Relaxed structures from a DFT study of these cases:
- C on O's site with added F near the interface of amorphous SiO2 on amorphous InGaZnO4 (model 2)
- C on O's site near the interface of amorphous SiO2 on amorphous InGaZnO4 (model 2)

They can include metastable forms and reference structures, such as a clean host or a free molecule. Learned potentials proposed many of the starting structures, and made any amorphous part.

A periodic cell (CFGa20In20O149Si35Zn20, charge +2, net moment 1 μB), relaxed in r2SCAN:
246
Lattice="11 0 0 0 11 0 0 0 26.7144" pbc="T T T"
In 10.997 9.029 0.003
O 3.479 9.098 0.025
In 8.43 5.889 0.105
Zn 9.04 1.177 0.226
O 7.024 1.516 0.188
Zn 10.751 3.544 0.568
O 7.241 4.021 0.57
O 6.636 6.948 0.69
Zn 5.884 0.219 0.904
O 6.749 9.516 0.873
O 9.738 10.54 0.973
Ga 2.543 10.506 1.063
Zn 2.696 7.591 1.16
O 9.712 7.775 1.204
O 4.229 0.046 1.748
Zn 2.384 2.505 1.694
O 3.929 6.248 1.66
O 1.477 9.139 1.799
O 9.618 2.439 1.857
O 1.064 4.059 1.977
O 9.11 5.335 2.097
O 1.617 0.816 2.151
In 8.467 9.224 2.177
Zn 10.718 6.6 2.316
Zn 10.576 0.669 2.431
In 7.899 3.456 2.554
In 5.706 6.651 2.551
O 3.526 3.28 2.98
O 1.456 6.81 3.015
In 2.806 5.203 3.095
O 6.647 1.982 3.32
O 7.468 7.657 3.371
Ga 4.58 10.258 3.408
O 8.963 10.751 3.538
O 6.765 5.073 3.635
Ga 1.681 8.585 3.622
In 10.981 3.508 3.651
O 3.588 8.731 3.68
Ga 8.486 6.018 3.788
O 6.372 10.191 3.756
Zn 4.863 2.349 3.945
Zn 1.921 0.774 4.217
O 0.182 1.597 4.291
Ga 7.408 0.651 4.366
O 9.137 4.048 4.413
O 4.434 6.213 4.39
O 10.033 6.804 4.405
O 3.854 0.606 4.451
O 0.931 9.971 4.636
O 1.579 4.538 4.997
Zn 6.922 8.702 5.048
Zn 10.11 0.057 5.143
Ga 5.743 5.157 5.315
Ga 3.782 7.683 5.438
O 8.625 1.289 5.642
O 4.685 3.564 5.563
O 1.868 7.792 5.551
In 0.409 6.244 5.866
Ga 2.841 3.525 5.993
O 6.763 6.799 5.97
O 5.048 9.004 5.969
O 6.131 0.964 6.233
O 8.254 9.551 6.212
O 2.397 1.742 6.338
In 9.045 3.177 6.403
In 4.289 0.041 6.464
O 7.041 4.325 6.539
Ga 1.09 9.426 6.492
O 9.695 5.277 6.937
O 10.972 10.922 6.941
Ga 7.97 5.884 7.019
O 4.173 6.61 7.01
Zn 6.052 2.704 7.213
Zn 7.781 0.316 7.277
O 2.693 9.879 7.281
Ga 0.865 1.44 7.418
O 10.868 2.977 7.503
Zn 5.689 7.788 7.455
O 10.857 8.322 7.588
Ga 9.043 8.808 7.656
O 3.083 3.988 7.759
O 1.326 6.144 7.842
O 7.941 2.198 8.06
Ga 3.122 5.782 8.253
O 8.125 7.249 8.309
Zn 0.098 4.646 8.457
O 4.46 0.654 8.599
Zn 3.311 2.32 8.667
O 8.314 9.973 8.918
O 5.44 8.739 9.05
O 1.675 1.239 9.079
In 3.572 9.691 9.147
O 5.617 3.081 9.217
Ga 0.654 7.507 9.191
O 7.527 4.838 9.507
Ga 7.789 2.891 9.73
O 10.484 6.095 9.728
O 2.494 7.818 9.703
O 4.252 5.809 9.801
Ga 8.691 6.243 9.809
F 1.753 4.662 9.904
O 9.47 1.304 10.103
Ga 5.705 4.722 10.084
Zn 9.721 10.371 10.226
C 10.217 2.287 10.377
In 5.097 1.327 10.539
O 9.606 3.426 10.51
O 10.999 8.896 10.523
In 6.907 9.006 10.471
Ga 1.149 1.9 10.705
O 3.363 2.538 10.793
O 3.384 10.519 11.044
Ga 3.719 7.117 11.155
O 8.072 7.21 11.225
O 7.067 2.166 11.296
Ga 2.726 4.127 11.406
O 5.942 10.664 11.466
In 1.548 9.777 11.722
O 8.545 9.81 11.748
O 5.39 7.899 11.828
O 5.861 4.857 11.913
O 0.742 0.678 12.032
O 1.174 3.349 12.045
Zn 10.672 4.605 12.262
O 3.002 5.675 12.284
In 9.704 8.134 12.435
O 2.822 8.202 12.443
O 10.862 6.418 12.644
In 7.475 0.432 12.68
In 4.405 9.679 12.846
Zn 6.774 3.449 12.891
In 6.818 6.507 12.87
Zn 1.508 7.007 13.382
O 0.419 9.008 13.499
O 8.061 4.779 13.641
In 0.766 1.968 13.711
O 6.171 1.885 13.781
O 2.576 10.497 13.838
O 9.106 0.746 13.855
O 10.243 3.423 13.859
O 8.271 7.662 13.983
In 3.776 5.101 14.245
O 5.77 10.459 14.243
O 5.442 6.499 14.467
O 2.407 2.928 14.556
Si 1.298 9.891 14.586
Si 9.072 4.115 14.761
O 0.313 0.159 15.022
Si 5.707 0.904 15.004
O 2.367 6.546 15.126
Si 9.64 0.072 15.197
Si 8.283 8.201 15.525
O 9.104 9.587 15.461
O 4.267 1.315 15.605
O 8.12 3.099 15.582
Si 3.242 2.519 15.875
O 9.814 5.035 15.881
Si 5.441 7.343 15.871
O 4.149 8.318 15.871
O 1.583 8.979 15.875
O 6.739 8.267 16.018
O 6.756 0.988 16.244
O 4.097 3.925 16.215
Si 2.635 7.784 16.18
O 9.367 0.966 16.495
Si 8.049 1.88 16.645
O 9.007 7.31 16.637
O 5.255 6.189 17.002
O 2.254 2.167 17.064
Si 9.434 5.876 17.227
Si 4.776 4.726 17.498
O 2.543 7.446 17.737
O 5.997 3.855 18.021
O 8.252 5.126 18.033
O 8.097 2.446 18.146
O 0.438 0.799 18.32
O 10.619 6.14 18.282
Si 1.699 1.817 18.527
O 3.661 4.816 18.634
Si 7.486 3.849 18.662
O 1.229 3.186 19.238
Si 2.582 7.888 19.302
O 9.826 9.734 19.316
O 2.855 1.064 19.387
O 3.035 9.42 19.514
Si 10.749 0.058 19.586
Si 10.878 6.544 19.844
O 1.127 7.562 19.9
O 3.629 6.972 20.104
Si 3.799 5.377 20.162
O 7.473 3.87 20.265
Si 2.591 10.755 20.325
O 9.835 1.128 20.398
O 9.678 7.4 20.529
O 0.999 10.651 20.55
O 0.149 5.15 20.638
Si 1.229 3.936 20.674
O 5.269 5.148 20.709
Si 9.27 8.962 20.674
O 2.673 4.6 21.005
O 7.676 9.027 21.004
Si 6.492 4.416 21.438
Si 9.343 0.578 21.845
O 0.974 2.781 21.776
O 3.295 10.955 21.751
O 7.722 0.527 21.922
O 9.824 9.977 21.875
Si 7.171 10.007 22.222
O 5.865 3.182 22.273
O 7.244 5.487 22.347
O 5.578 9.885 22.251
Si 4.356 10.686 22.928
O 9.997 1.504 22.991
Si 0.432 2.239 23.187
O 9.572 4.989 23.41
O 8.79 7.413 23.381
O 4.953 1.052 23.56
Si 8.224 5.895 23.559
Si 5.332 2.612 23.665
O 7.765 9.73 23.714
O 1.365 1.206 24.039
O 3.698 9.83 24.131
O 3.959 3.342 24.199
O 0.448 3.478 24.212
O 0.921 6.002 24.264
Si 8.825 8.692 24.371
Si 10.752 4.895 24.482
O 6.487 2.891 24.783
O 3.222 7.299 24.786
O 10.262 9.214 24.815
O 7.55 5.674 24.98
Si 3.943 8.685 25.244
Si 2.043 6.353 25.373
O 5.546 8.445 25.368
Si 1.189 1.267 25.656
Si 3.463 3.514 25.723
O 8.12 8.225 25.789
O 2.721 4.934 25.918
O 10.227 4.93 26.042
O 10.779 1.851 26.208
O 2.39 2.333 26.265
O 1.477 10.802 26.268
Si 6.385 2.974 26.397
Si 6.67 8.297 26.494
O 1.299 7.148 26.578
O 4.764 3.194 26.692

A periodic cell (CFGa20In20O149Si35Zn20, charge +1), relaxed in r2SCAN:
246
Lattice="11 0 0 0 11 0 0 0 26.7144" pbc="T T T"
In 10.988 9.026 0.005
O 3.474 9.083 0.016
In 8.44 5.872 0.11
Zn 9.043 1.168 0.219
O 7.017 1.505 0.167
Zn 10.743 3.53 0.588
O 7.239 4.01 0.574
O 6.658 6.943 0.696
Zn 5.897 0.212 0.916
O 6.759 9.506 0.874
Ga 2.546 10.497 1.046
O 9.733 10.529 0.963
Zn 2.694 7.568 1.165
O 9.711 7.769 1.209
O 4.234 0.029 1.74
Zn 2.377 2.511 1.687
O 3.964 6.24 1.653
O 9.603 2.407 1.823
O 1.469 9.143 1.785
O 1.061 4.049 1.987
O 1.618 0.814 2.116
O 9.121 5.322 2.089
In 8.469 9.216 2.203
Zn 10.73 6.582 2.312
Zn 10.565 0.672 2.436
In 7.923 3.438 2.563
In 5.741 6.633 2.559
O 1.501 6.811 2.942
O 3.533 3.272 2.969
In 2.844 5.207 3.103
O 6.662 1.966 3.326
O 7.495 7.627 3.418
Ga 4.605 10.241 3.399
O 8.989 10.754 3.535
O 6.798 5.061 3.638
Ga 1.685 8.571 3.607
In 0.051 3.529 3.722
O 3.594 8.724 3.655
O 6.402 10.166 3.721
Ga 8.529 5.977 3.822
Zn 4.877 2.35 3.938
Zn 1.942 0.742 4.156
O 0.224 1.589 4.279
O 3.861 0.594 4.435
Ga 7.409 0.628 4.394
O 9.173 4.044 4.395
O 4.486 6.211 4.384
O 10.097 6.774 4.369
O 0.95 9.97 4.617
O 1.606 4.573 5.004
Zn 6.959 8.662 5.082
Zn 10.127 0.054 5.163
Ga 5.806 5.16 5.331
Ga 3.802 7.686 5.407
O 4.692 3.575 5.544
O 1.881 7.784 5.517
O 8.648 1.273 5.643
In 0.369 6.297 5.945
O 5.087 8.992 5.917
Ga 2.859 3.557 5.996
O 6.79 6.726 6.134
O 6.162 0.923 6.185
O 8.318 9.551 6.158
In 4.327 0.014 6.443
O 2.488 1.763 6.413
In 9.027 3.173 6.392
O 7.078 4.237 6.453
Ga 1.143 9.435 6.47
O 9.679 5.294 6.981
O 4.147 6.665 6.983
O 0.043 10.925 6.95
Zn 6.044 2.684 7.138
Zn 7.821 0.333 7.32
O 10.892 2.958 7.343
Ga 7.881 5.752 7.338
O 2.741 9.886 7.273
Ga 0.907 1.454 7.436
Zn 5.694 7.776 7.463
O 10.909 8.309 7.518
Ga 9.088 8.831 7.625
O 3.104 4.032 7.756
O 1.327 6.147 7.901
O 7.908 2.197 8.062
Ga 3.133 5.824 8.222
Zn 0.036 4.62 8.387
O 8.264 7.351 8.396
Zn 3.338 2.3 8.521
O 4.48 0.69 8.591
O 8.415 10.064 8.858
O 5.535 8.872 8.961
O 1.712 1.383 9.143
O 5.574 3.155 9.135
O 7.665 4.992 9.141
Ga 0.707 7.604 9.176
In 3.629 9.71 9.155
Ga 7.545 3.13 9.599
O 2.545 7.896 9.631
F 1.306 4.05 9.777
O 4.188 5.854 9.758
O 10.609 6.15 9.865
Ga 8.776 6.267 9.868
Zn 9.818 10.381 10.192
O 9.396 3.426 10.261
C 9.994 2.311 10.395
Ga 4.961 4.352 10.43
O 0.15 9.004 10.447
In 6.973 8.984 10.435
O 9.3 1.242 10.482
In 5.059 1.279 10.589
Ga 0.951 2.188 10.624
O 3.499 10.632 11.039
Ga 3.595 7.076 11.119
O 6.954 2.317 11.214
O 3.865 2.971 11.201
O 8.119 7.208 11.274
O 6.082 10.672 11.449
Zn 0.574 5.226 11.503
O 5.373 7.889 11.733
O 8.619 9.783 11.694
In 1.609 9.94 11.757
O 0.752 0.797 11.915
O 5.871 4.918 11.913
O 2.564 5.703 11.988
O 1.177 3.384 12.119
In 7.72 0.621 12.389
O 2.846 8.282 12.391
In 9.713 8.186 12.533
Ga 2.919 3.806 12.613
O 10.882 6.526 12.725
In 4.499 9.648 12.795
Zn 6.71 3.479 12.915
In 6.814 6.569 12.851
Zn 1.539 7.137 13.42
O 0.444 9.111 13.537
In 0.433 1.995 13.626
O 6.323 1.76 13.692
O 9.239 0.681 13.769
O 7.857 4.873 13.762
O 2.606 10.531 13.8
O 10.008 3.377 13.896
O 8.239 7.758 14.047
In 3.9 5.376 14.312
O 5.673 10.354 14.317
O 2.306 2.717 14.426
O 5.408 6.85 14.438
Si 1.34 9.993 14.607
Si 8.946 4.16 14.772
Si 5.756 0.84 14.929
O 0.342 0.232 15.071
Si 9.672 0.111 15.201
O 2.437 6.748 15.158
O 4.353 1.425 15.489
O 7.94 3.197 15.637
Si 8.299 8.265 15.595
O 9.122 9.654 15.559
Si 3.205 2.5 15.755
O 9.743 5.046 15.897
Si 5.452 7.492 15.946
O 1.631 9.142 15.941
O 4.182 8.464 16.134
O 6.78 0.923 16.2
O 3.978 3.956 16.156
O 6.787 8.327 16.186
Si 2.65 7.934 16.27
O 9.371 1.11 16.414
Si 7.99 1.917 16.613
O 9.053 7.353 16.675
O 5.22 6.164 16.881
O 2.277 2.116 16.997
Si 9.401 5.886 17.237
Si 4.716 4.723 17.429
O 2.437 7.487 17.789
O 5.937 3.864 17.977
O 8.195 5.157 18.043
O 8.026 2.439 18.138
O 0.441 0.773 18.294
O 10.591 6.109 18.307
Si 1.708 1.795 18.461
Si 7.428 3.857 18.626
O 3.637 4.861 18.596
O 1.233 3.162 19.184
O 9.849 9.71 19.315
O 2.855 1.053 19.353
Si 2.533 7.89 19.356
Si 10.749 0.055 19.57
O 3.002 9.414 19.575
Si 10.849 6.51 19.863
O 1.096 7.529 19.979
Si 3.781 5.378 20.136
O 3.609 6.974 20.118
O 7.422 3.867 20.234
Si 2.581 10.781 20.337
O 9.808 1.114 20.367
O 9.646 7.376 20.539
Si 1.221 3.899 20.629
O 0.123 5.1 20.635
O 0.989 10.698 20.568
O 5.24 5.147 20.711
Si 9.267 8.948 20.667
O 2.656 4.579 20.961
O 7.671 9.032 20.988
Si 6.468 4.41 21.424
O 0.987 2.738 21.733
Si 9.339 0.571 21.825
O 3.296 10.998 21.757
O 7.72 0.526 21.92
O 9.817 9.969 21.866
O 5.574 9.893 22.235
Si 7.168 10.006 22.212
O 5.853 3.172 22.263
O 7.233 5.466 22.345
Si 4.358 10.693 22.927
O 10.004 1.498 22.964
Si 0.444 2.225 23.155
O 9.566 4.98 23.405
O 8.776 7.402 23.369
O 4.963 1.047 23.577
Si 8.216 5.882 23.554
Si 5.333 2.612 23.665
O 7.759 9.718 23.702
O 1.37 1.198 24.021
O 3.707 9.819 24.121
O 3.957 3.341 24.19
O 0.461 3.476 24.164
O 0.916 5.996 24.255
Si 8.822 8.68 24.362
Si 10.753 4.88 24.469
O 6.488 2.903 24.778
O 3.222 7.292 24.77
O 10.262 9.195 24.804
O 7.553 5.666 24.982
Si 3.946 8.674 25.239
Si 2.04 6.35 25.362
O 5.548 8.429 25.373
Si 1.189 1.262 25.64
Si 3.461 3.511 25.714
O 8.121 8.219 25.78
O 2.72 4.933 25.907
O 10.233 4.902 26.03
O 10.779 1.851 26.18
O 2.388 2.332 26.248
O 1.482 10.797 26.247
Si 6.385 2.969 26.395
Si 6.679 8.289 26.497
O 1.301 7.146 26.566
O 4.761 3.191 26.682

A periodic cell (CFGa20In20O149Si35Zn20, charge +2, net moment 1 μB), relaxed in r2SCAN:
246
Lattice="11 0 0 0 11 0 0 0 26.7144" pbc="T T T"
In 8.444 5.877 0.107
Zn 9.047 1.161 0.203
O 7.02 1.51 0.166
Zn 10.75 3.53 0.568
O 7.239 4.013 0.574
O 6.655 6.947 0.691
Zn 5.889 0.212 0.891
O 6.743 9.503 0.876
Ga 2.544 10.494 1.028
O 9.731 10.52 0.957
Zn 2.709 7.574 1.138
O 9.71 7.756 1.198
O 4.233 0.016 1.735
Zn 2.38 2.503 1.671
O 3.956 6.245 1.669
O 9.623 2.407 1.836
O 1.488 9.131 1.78
O 1.066 4.042 1.977
O 1.615 0.807 2.112
O 9.121 5.313 2.095
In 8.461 9.2 2.183
Zn 10.721 6.576 2.314
Zn 10.566 0.649 2.421
In 7.918 3.424 2.549
In 5.738 6.625 2.558
O 3.51 3.253 2.991
O 1.482 6.795 2.961
In 2.825 5.194 3.095
O 6.665 1.949 3.329
O 7.49 7.611 3.418
Ga 4.599 10.214 3.385
O 8.983 10.728 3.531
O 6.791 5.043 3.633
Ga 1.692 8.55 3.601
In 0.024 3.485 3.679
O 3.595 8.697 3.684
O 6.391 10.144 3.74
Ga 8.525 5.959 3.823
Zn 4.871 2.317 3.921
Zn 1.937 0.71 4.139
O 0.221 1.561 4.294
O 3.856 0.564 4.433
Ga 7.412 0.604 4.381
O 9.166 4.019 4.4
O 4.468 6.174 4.416
O 10.078 6.76 4.396
O 0.955 9.933 4.624
O 1.584 4.54 5.006
Zn 10.125 0.016 5.148
Zn 6.957 8.638 5.079
Ga 5.808 5.116 5.316
Ga 3.792 7.643 5.44
O 4.7 3.53 5.545
O 1.869 7.741 5.55
O 8.639 1.233 5.656
In 0.369 6.239 5.942
O 5.091 8.944 5.938
Ga 2.858 3.528 5.962
O 6.779 6.682 6.136
O 6.151 0.891 6.202
O 8.301 9.522 6.182
O 2.478 1.737 6.411
In 9.021 3.135 6.386
In 4.332 10.955 6.425
O 7.076 4.196 6.458
Ga 1.138 9.381 6.479
O 0.021 10.866 6.942
O 9.681 5.25 7.004
Zn 6.029 2.652 7.133
O 4.122 6.667 7.064
Zn 7.803 0.303 7.317
Ga 7.879 5.713 7.326
O 2.736 9.853 7.275
Ga 0.886 1.4 7.4
O 10.854 2.894 7.389
Zn 5.715 7.744 7.469
O 10.91 8.284 7.591
Ga 9.094 8.806 7.635
O 3.112 3.99 7.731
O 1.303 6.107 7.953
O 7.874 2.171 8.093
Ga 3.108 5.757 8.247
Zn 3.319 2.228 8.438
Zn 0.037 4.568 8.403
O 8.255 7.318 8.382
O 4.481 0.646 8.595
O 8.401 10.025 8.884
O 5.523 8.816 8.986
O 1.71 1.286 9.105
In 3.62 9.661 9.147
O 5.523 3.137 9.197
O 7.636 4.967 9.155
Ga 0.689 7.532 9.231
Ga 7.51 3.12 9.615
F 1.345 3.941 9.74
O 2.502 7.892 9.739
O 4 5.746 9.897
O 10.569 6.054 9.932
Ga 8.739 6.258 9.855
Zn 9.802 10.351 10.207
C 9.971 2.279 10.402
O 9.381 3.412 10.363
In 6.973 9.005 10.433
O 9.273 1.217 10.492
Ga 0.933 2.134 10.534
Ga 4.919 4.299 10.521
O 0.076 8.922 10.538
In 5.042 1.248 10.575
O 3.498 10.566 11.044
O 6.935 2.333 11.241
Ga 3.634 7.067 11.194
O 3.865 2.905 11.324
O 8.122 7.221 11.27
O 6.074 10.672 11.47
Zn 0.102 5.011 11.665
O 5.366 7.889 11.735
O 8.603 9.805 11.736
In 1.615 9.88 11.747
O 0.787 0.776 11.878
O 5.803 4.932 12.003
O 1.068 3.371 12.059
In 7.715 0.639 12.396
O 2.862 5.581 12.477
O 2.829 8.207 12.45
In 9.731 8.201 12.513
Ga 2.796 3.678 12.615
O 10.886 6.513 12.755
In 4.5 9.64 12.819
In 6.83 6.599 12.859
Zn 6.706 3.493 12.951
Zn 1.51 7.108 13.504
In 0.318 1.964 13.551
O 0.452 9.107 13.555
O 6.357 1.764 13.708
O 9.296 0.776 13.761
O 10.07 3.526 13.824
O 7.865 4.91 13.757
O 2.622 10.522 13.779
O 8.267 7.761 14.045
O 2.361 2.863 14.332
In 3.971 5.521 14.342
O 5.661 10.375 14.345
O 5.424 7.029 14.415
Si 1.36 10.004 14.605
Si 8.976 4.219 14.76
Si 5.756 0.865 14.941
O 0.374 0.269 15.047
Si 9.702 0.146 15.194
O 2.464 6.786 15.213
O 4.339 1.487 15.44
O 9.151 9.685 15.487
O 8.009 3.192 15.583
Si 8.332 8.295 15.583
Si 3.225 2.591 15.712
O 9.761 5.09 15.894
Si 5.482 7.597 15.958
O 1.644 9.182 15.955
O 4 4.033 16.122
O 6.765 0.979 16.22
O 6.832 8.403 16.197
O 4.197 8.534 16.189
Si 2.669 7.986 16.318
O 9.373 1.11 16.418
Si 8.006 1.947 16.607
O 9.095 7.401 16.668
O 5.263 6.22 16.827
O 2.243 2.198 16.909
Si 9.435 5.935 17.243
Si 4.754 4.793 17.41
O 2.442 7.53 17.824
O 5.973 3.92 17.935
O 8.223 5.21 18.041
O 8.059 2.499 18.115
O 0.451 0.816 18.245
O 10.632 6.154 18.3
Si 1.719 1.839 18.401
Si 7.453 3.908 18.619
O 3.671 4.931 18.566
O 1.257 3.195 19.151
O 2.883 1.085 19.262
O 9.888 9.741 19.283
Si 2.554 7.932 19.392
Si 10.769 0.101 19.535
O 3.028 9.455 19.583
Si 10.875 6.541 19.867
O 1.122 7.558 20.015
Si 3.804 5.415 20.125
O 3.641 7.011 20.132
O 7.436 3.893 20.223
O 9.814 1.149 20.328
Si 2.611 10.847 20.3
O 9.662 7.409 20.518
O 1.019 10.776 20.53
Si 1.239 3.921 20.607
O 0.137 5.119 20.619
Si 9.292 8.985 20.637
O 5.26 5.159 20.688
O 2.674 4.605 20.926
O 7.695 9.068 20.952
Si 6.48 4.425 21.419
O 3.33 0.081 21.717
O 1.014 2.762 21.712
Si 9.353 0.604 21.791
O 9.844 10.007 21.832
O 7.735 0.554 21.894
O 5.586 9.922 22.192
Si 7.182 10.032 22.179
O 5.861 3.186 22.254
O 7.234 5.483 22.343
O 10.018 1.53 22.928
Si 4.375 10.719 22.894
Si 0.461 2.245 23.133
O 9.564 4.986 23.401
O 8.78 7.413 23.365
O 4.987 1.055 23.576
Si 8.219 5.895 23.553
Si 5.345 2.623 23.656
O 7.767 9.735 23.67
O 1.373 1.209 24.006
O 3.715 9.824 24.071
O 3.963 3.344 24.181
O 0.472 3.489 24.151
O 0.913 6.008 24.245
Si 8.817 8.697 24.349
Si 10.754 4.887 24.46
O 3.22 7.303 24.746
O 6.495 2.919 24.774
O 10.258 9.213 24.794
O 7.556 5.683 24.982
Si 3.944 8.688 25.202
Si 2.043 6.358 25.344
O 5.544 8.438 25.358
Si 1.185 1.268 25.623
Si 3.462 3.517 25.703
O 8.114 8.246 25.771
O 2.727 4.942 25.894
O 10.236 4.906 26.023
O 10.773 1.854 26.167
O 2.384 2.339 26.239
O 1.473 10.804 26.238
Si 6.385 2.975 26.389
Si 6.67 8.292 26.485
O 1.308 7.151 26.555
O 4.76 3.192 26.677
In 10.989 9.018 26.701
O 3.469 9.098 26.696

A periodic cell (CFGa20In20O149Si35Zn20, charge +2, net moment 1 μB), relaxed in r2SCAN:
246
Lattice="11 0 0 0 11 0 0 0 26.7144" pbc="T T T"
In 10.987 9.034 0.005
O 3.472 9.1 0.024
In 8.422 5.89 0.103
Zn 9.034 1.183 0.227
O 7.017 1.519 0.187
Zn 10.746 3.547 0.563
O 7.233 4.023 0.569
O 6.627 6.948 0.688
Zn 5.877 0.219 0.895
O 6.742 9.517 0.87
O 9.73 10.546 0.978
Ga 2.535 10.51 1.061
Zn 2.686 7.594 1.157
O 9.701 7.783 1.206
O 4.224 0.05 1.742
Zn 2.379 2.506 1.696
O 3.919 6.25 1.654
O 1.469 9.142 1.795
O 9.61 2.445 1.852
O 1.06 4.06 1.971
O 9.104 5.338 2.095
O 1.614 0.818 2.153
In 8.456 9.232 2.182
Zn 10.706 6.61 2.318
Zn 10.571 0.673 2.433
In 5.695 6.65 2.547
In 7.89 3.456 2.554
O 3.516 3.281 2.988
O 1.446 6.815 3.013
In 2.794 5.206 3.088
O 6.642 1.986 3.329
O 7.457 7.658 3.365
Ga 4.575 10.259 3.399
O 8.953 10.755 3.547
In 10.968 3.515 3.643
O 6.755 5.073 3.632
Ga 1.675 8.591 3.619
O 3.583 8.733 3.676
Ga 8.474 6.02 3.783
O 6.367 10.193 3.752
Zn 4.858 2.352 3.949
Zn 1.917 0.785 4.226
O 0.169 1.602 4.279
O 3.855 0.605 4.446
Ga 7.396 0.655 4.379
O 9.126 4.047 4.412
O 4.424 6.212 4.384
O 10.018 6.808 4.406
O 0.925 9.976 4.634
O 1.562 4.545 4.985
Zn 6.913 8.702 5.041
Zn 10.11 0.066 5.143
Ga 5.733 5.156 5.314
Ga 3.775 7.682 5.434
O 1.861 7.793 5.546
O 4.676 3.568 5.569
O 8.623 1.287 5.657
In 0.403 6.248 5.862
Ga 2.826 3.53 5.977
O 6.758 6.796 5.957
O 5.045 8.998 5.966
O 6.133 0.967 6.224
O 8.235 9.544 6.22
O 2.38 1.744 6.303
In 9.04 3.176 6.407
In 4.292 0.034 6.455
O 7.04 4.324 6.541
Ga 1.083 9.429 6.489
O 9.697 5.274 6.931
O 10.972 10.927 6.941
Ga 7.976 5.887 6.992
O 4.17 6.604 7.002
Zn 6.049 2.704 7.227
Zn 7.773 0.311 7.28
O 2.692 9.873 7.268
Ga 0.873 1.443 7.418
O 10.854 2.969 7.519
Zn 5.685 7.78 7.453
O 10.846 8.322 7.584
O 3.022 3.995 7.743
Ga 9.032 8.799 7.657
O 1.321 6.153 7.842
O 7.917 2.196 8.08
Ga 3.118 5.784 8.251
O 8.111 7.231 8.306
Zn 0.115 4.642 8.453
O 4.471 0.633 8.583
Zn 3.351 2.343 8.651
O 8.312 9.97 8.92
O 5.436 8.73 9.049
O 1.716 1.238 9.056
In 3.567 9.688 9.136
O 5.491 3.083 9.183
Ga 0.648 7.503 9.187
O 7.535 4.789 9.537
O 10.476 6.09 9.721
O 2.491 7.817 9.699
Ga 7.888 2.87 9.76
O 4.264 5.813 9.791
Ga 8.682 6.223 9.803
F 1.766 4.679 9.917
O 9.526 1.312 10.089
Ga 5.7 4.692 10.076
Zn 9.723 10.369 10.22
C 10.292 2.281 10.37
In 5.093 1.32 10.519
O 9.678 3.42 10.519
O 10.996 8.891 10.519
In 6.903 9 10.467
Ga 1.236 1.887 10.708
O 3.325 2.51 10.82
O 3.383 10.518 11.036
Ga 3.725 7.115 11.144
O 8.068 7.201 11.216
O 7.066 2.168 11.272
Ga 2.727 4.128 11.42
O 5.941 10.666 11.457
In 1.548 9.769 11.716
O 8.545 9.807 11.741
O 5.393 7.9 11.828
O 5.848 4.845 11.908
O 0.763 0.677 12.029
O 1.178 3.356 12.061
Zn 10.68 4.606 12.259
O 3.013 5.681 12.285
In 9.701 8.128 12.428
O 2.825 8.2 12.434
O 10.864 6.419 12.641
In 7.471 0.422 12.678
In 4.403 9.68 12.84
Zn 6.77 3.447 12.884
In 6.811 6.501 12.861
Zn 1.511 7.008 13.376
O 0.419 9.007 13.493
O 8.056 4.778 13.633
In 0.763 1.972 13.707
O 9.106 0.745 13.843
O 6.173 1.882 13.769
O 2.581 10.49 13.839
O 10.236 3.422 13.857
O 8.267 7.661 13.975
In 3.77 5.1 14.247
O 5.773 10.459 14.235
O 5.44 6.493 14.464
O 2.403 2.929 14.56
Si 1.298 9.889 14.581
Si 9.066 4.117 14.755
O 0.312 0.158 15.014
Si 5.708 0.904 14.996
O 2.362 6.545 15.124
Si 9.639 0.073 15.187
Si 8.279 8.202 15.517
O 9.097 9.59 15.453
O 4.268 1.317 15.596
O 8.111 3.103 15.577
Si 3.242 2.517 15.874
O 9.806 5.038 15.875
Si 5.438 7.341 15.866
O 4.146 8.316 15.865
O 1.579 8.978 15.871
O 6.735 8.267 16.009
O 6.756 0.988 16.236
O 4.098 3.923 16.213
Si 2.632 7.785 16.176
O 9.366 0.971 16.484
Si 8.048 1.882 16.638
O 9.003 7.314 16.631
O 5.253 6.189 16.999
O 2.259 2.161 17.065
Si 9.428 5.879 17.222
Si 4.775 4.727 17.497
O 2.542 7.448 17.734
O 5.995 3.855 18.02
O 8.247 5.128 18.03
O 8.096 2.447 18.14
O 0.435 0.799 18.319
O 10.614 6.143 18.277
Si 1.696 1.816 18.526
O 3.657 4.817 18.63
Si 7.484 3.849 18.659
O 1.225 3.186 19.234
Si 2.579 7.888 19.3
O 9.82 9.734 19.314
O 2.851 1.063 19.389
O 3.032 9.42 19.514
Si 10.745 0.057 19.584
Si 10.874 6.546 19.839
O 1.123 7.563 19.896
O 3.624 6.972 20.102
Si 3.795 5.377 20.159
O 7.471 3.87 20.263
Si 2.586 10.754 20.326
O 9.831 1.128 20.396
O 9.674 7.401 20.526
O 0.994 10.649 20.548
O 0.144 5.15 20.632
Si 1.224 3.936 20.671
O 5.266 5.146 20.704
Si 9.264 8.963 20.672
O 2.668 4.599 21.001
O 7.671 9.027 21.003
Si 6.488 4.416 21.434
Si 9.338 0.579 21.843
O 0.968 2.782 21.773
O 3.288 10.955 21.752
O 7.718 0.527 21.92
O 9.819 9.978 21.873
O 5.573 9.886 22.249
Si 7.166 10.008 22.22
O 5.862 3.184 22.271
O 7.238 5.49 22.343
Si 4.351 10.687 22.927
O 9.991 1.506 22.989
Si 0.426 2.241 23.185
O 9.565 4.989 23.406
O 8.785 7.414 23.379
O 4.948 1.054 23.558
Si 8.218 5.896 23.556
Si 5.327 2.615 23.663
O 7.758 9.731 23.712
O 1.359 1.208 24.037
O 3.693 9.833 24.131
O 3.953 3.344 24.197
O 0.442 3.481 24.209
O 0.913 6.005 24.26
Si 8.818 8.693 24.37
Si 10.745 4.897 24.478
O 6.48 2.894 24.782
O 3.214 7.302 24.784
O 10.254 9.217 24.816
O 7.543 5.673 24.977
Si 3.936 8.687 25.243
Si 2.034 6.356 25.37
O 5.538 8.445 25.367
Si 1.183 1.27 25.654
Si 3.455 3.517 25.72
O 8.112 8.223 25.787
O 2.712 4.937 25.914
O 10.219 4.932 26.038
O 10.773 1.854 26.205
O 2.383 2.336 26.263
O 1.47 10.804 26.267
Si 6.378 2.977 26.396
Si 6.663 8.296 26.492
O 1.29 7.151 26.575
O 4.756 3.198 26.69
